Relaxed structures from a DFT study of these cases:
- solid Y(C5HMe4)3 (C5HMe4 has SMILES Cc1c(C)c(C)[cH-]c1C); molecular crystal, 2 formula units per primitive cell
- gaseous Y(C5HMe4)3 (C5HMe4 has SMILES Cc1c(C)c(C)[cH-]c1C); 2 formula units per primitive cell

They can include metastable forms, forms that only their symmetry keeps from distorting, and reference structures, such as a clean host or a free molecule. Many lattices were held, and may come from another functional.

The crystal (YC27H39), relaxed in rev-vdW-DF2 with the lattice free:
{"group": "R-3", "cell": {"a": 15.373, "c": 16.489}, "sites": [["C", "18f", 0.0058, 0.7715, 0.651], ["C", "18f", 0.0063, 0.7696, 0.8444], ["C", "18f", 0.0089, 0.1753, 0.7489], ["C", "18f", 0.0212, 0.8439, 0.4084], ["C", "18f", 0.022, 0.842, 0.0938], ["C", "18f", 0.0487, 0.8735, 0.3212], ["C", "18f", 0.0493, 0.8728, 0.1809], ["C", "18f", 0.0502, 0.1957, 0.2944], ["C", "18f", 0.0507, 0.1967, 0.2082], ["H", "18f", 0.0049, 0.7883, 0.9087], ["H", "18f", 0.0095, 0.8985, 0.4437], ["H", "18f", 0.0207, 0.3802, 0.8256], ["H", "18f", 0.024, 0.3982, 0.0299], ["H", "18f", 0.0254, 0.8118, 0.5927], ["H", "18f", 0.0396, 0.5908, 0.3452], ["H", "18f", 0.0423, 0.9068, 0.0535], ["H", "18f", 0.0482, 0.2294, 0.5865], ["H", "18f", 0.0502, 0.5812, 0.4929], ["H", "18f", 0.0588, 0.2104, 0.9134], ["H", "18f", 0.0617, 0.804, 0.07], ["H", "18f", 0.0817, 0.838, 0.4394], ["H", "18f", 0.0845, 0.2397, 0.7484], ["Y", "6c", 0, 0, 0.2509]]}

A free molecule (27 C, 39 H and 1 Y atoms), relaxed in rev-vdW-DF2:
67
pbc="F F F"
H -2.48 1.254 -2.97
H -3.187 0.142 -1.778
H -3.021 -0.361 -3.464
H 3.224 -0.536 -1.624
H 2.824 0.69 -2.847
H 3.037 -1.007 -3.318
H -2.982 -2.713 0.538
H -3.375 -1.028 0.945
H -3.355 -2.26 2.212
H 3.037 -1.704 1.093
H 2.321 -3.274 0.665
H 2.704 -2.895 2.356
H -2.491 2.301 2.246
H -3.056 1.905 0.608
H -2.709 3.583 1.039
H 3.355 1.223 0.757
H 2.813 1.742 2.368
H 3.35 2.94 1.175
H -1.961 -3.251 -3.044
H -2.85 -2.452 -1.737
H -1.571 -3.628 -1.36
H 2.349 -3.005 -1.61
H 1.379 -3.603 -2.966
H 0.834 -3.885 -1.307
H -1.865 -0.691 4.441
H -2.684 0.201 3.148
H -1.219 0.866 3.905
H 2.516 -0.344 3.269
H 1.474 -1.046 4.518
H 1.186 0.61 3.965
H -1.179 4.472 -1.515
H -2.268 3.077 -1.594
H -0.824 3.145 -2.629
H 2.931 2.523 -1.477
H 2.16 4.118 -1.434
H 1.582 2.895 -2.573
H 0.213 1.352 -2.934
H -0.345 -3.207 0.283
H 0.135 1.854 2.651
C -2.52 0.203 -2.658
C 2.628 -0.344 -2.536
C -2.839 -1.93 1.294
C 2.31 -2.473 1.415
C -2.362 2.545 1.183
C 2.786 1.999 1.301
C -1.853 -2.807 -2.037
C 1.316 -3.143 -1.962
C -1.693 -0.061 3.548
C 1.476 -0.396 3.623
C -1.209 3.371 -1.623
C 1.96 3.036 -1.549
C 0.096 0.322 -2.611
C -0.279 -2.412 1.019
C 0.184 2.089 1.592
C -1.142 -0.34 -2.398
C 1.156 -0.584 -2.343
C -1.378 -1.689 1.555
C 0.921 -1.931 1.61
C -0.927 2.394 0.762
C 1.372 2.15 0.814
C -0.846 -1.698 -2.063
C 0.566 -1.848 -2.029
C -0.859 -0.798 2.545
C 0.553 -0.947 2.579
C -0.414 2.72 -0.532
C 0.998 2.57 -0.5
Y 0 0 0
